Relaxed crystal structures

In2SnS (I-42d), relaxed in HSE06+D3:
{"group": "I-42d", "cell": {"a": 6.134, "c": 12.601}, "sites": [["In", "8d", 0.2677, 0.25, 0.125], ["Sn", "4a", 0, 0, 0], ["S", "4b", 0, 0, 0.5]]}

InAlAs2 (I-42d), relaxed in HSE06+D3:
{"group": "I-42d", "cell": {"a": 5.815, "c": 11.584}, "sites": [["In", "4a", 0, 0, 0], ["Al", "4b", 0, 0, 0.5], ["As", "8d", 0.2757, 0.25, 0.125]]}

B2AsP (I-42d), relaxed in HSE06+D3:
{"group": "I-42d", "cell": {"a": 4.603, "c": 9.193}, "sites": [["As", "4a", 0, 0, 0], ["P", "4b", 0, 0, 0.5], ["B", "8d", 0.2683, 0.25, 0.125]]}

CuPN2 (I-42d), relaxed in HSE06+D3:
{"group": "I-42d", "cell": {"a": 4.436, "c": 7.591}, "sites": [["Cu", "4a", 0, 0, 0], ["P", "4b", 0, 0, 0.5], ["N", "8d", 0.3351, 0.25, 0.125]]}

CuTaN2 (I-42d), relaxed in HSE06+D3:
{"group": "I-42d", "cell": {"a": 4.586, "c": 9.373}, "sites": [["Cu", "4a", 0, 0, 0], ["Ta", "4b", 0, 0, 0.5], ["N", "8d", 0.2755, 0.25, 0.125]]}

CuGaO2 (I-42d), relaxed in HSE06+D3:
{"group": "I-42d", "cell": {"a": 4.631, "c": 8.63}, "sites": [["Cu", "4a", 0, 0, 0], ["Ga", "4b", 0, 0, 0.5], ["O", "8d", 0.2981, 0.25, 0.125]]}

CuGaO2 (Pna21), no spin, relaxed in HSE06+D3:
{"group": "Pna2_1", "cell": {"a": 5.341, "b": 6.531, "c": 5.307}, "sites": [["Ga", "4a", 0.0837, 0.123, 0], ["Cu", "4a", 0.4362, 0.1459, 0.521], ["O", "4a", 0.4139, 0.1425, 0.9069], ["O", "4a", 0.0591, 0.0984, 0.3436]]}

CuBTe2 (I-42d), relaxed in HSE06+D3:
{"group": "I-42d", "cell": {"a": 5.622, "c": 10.483}, "sites": [["Cu", "4a", 0, 0, 0], ["B", "4b", 0, 0, 0.5], ["Te", "8d", 0.2884, 0.25, 0.125]]}

BeSiP2 (I-42d), relaxed in HSE06+D3:
{"group": "I-42d", "cell": {"a": 5.043, "c": 10.066}, "sites": [["Be", "4a", 0, 0, 0], ["Si", "4b", 0, 0, 0.5], ["P", "8d", 0.2338, 0.25, 0.125]]}

GeSi3 (I-42d), relaxed in HSE06+D3:
{"group": "I-42d", "cell": {"a": 5.441, "c": 10.877}, "sites": [["Ge", "4a", 0, 0, 0], ["Si", "4b", 0, 0, 0.5], ["Si", "8d", 0.2571, 0.25, 0.125]]}

Si3C (I-42d), relaxed in HSE06+D3:
{"group": "I-42d", "cell": {"a": 4.881, "c": 9.448}, "sites": [["C", "4a", 0, 0, 0], ["Si", "4b", 0, 0, 0.5], ["Si", "8d", 0.1828, 0.25, 0.125]]}

B2SbAs (I-42d), relaxed in HSE06+D3:
{"group": "I-42d", "cell": {"a": 4.951, "c": 9.847}, "sites": [["As", "4a", 0, 0, 0], ["Sb", "4b", 0, 0, 0.5], ["B", "8d", 0.2201, 0.25, 0.125]]}

CuBTe2 (P-3m1), relaxed in HSE06+D3:
{"group": "P-3m1", "cell": {"a": 3.89, "c": 12.925}, "sites": [["B", "2c", 0, 0, 0.0647], ["Te", "2d", "1/3", "2/3", 0.1303], ["Cu", "2d", "1/3", "2/3", 0.3225], ["Te", "2c", 0, 0, 0.3963]]}

CuBTe2 (Pna21), relaxed in HSE06+D3:
{"group": "Pna2_1", "cell": {"a": 6.598, "b": 7.856, "c": 6.393}, "sites": [["B", "4a", 0.0674, 0.128, 0], ["Cu", "4a", 0.4125, 0.1245, 0.505], ["Te", "4a", 0.3947, 0.14, 0.8957], ["Te", "4a", 0.0621, 0.108, 0.3559]]}
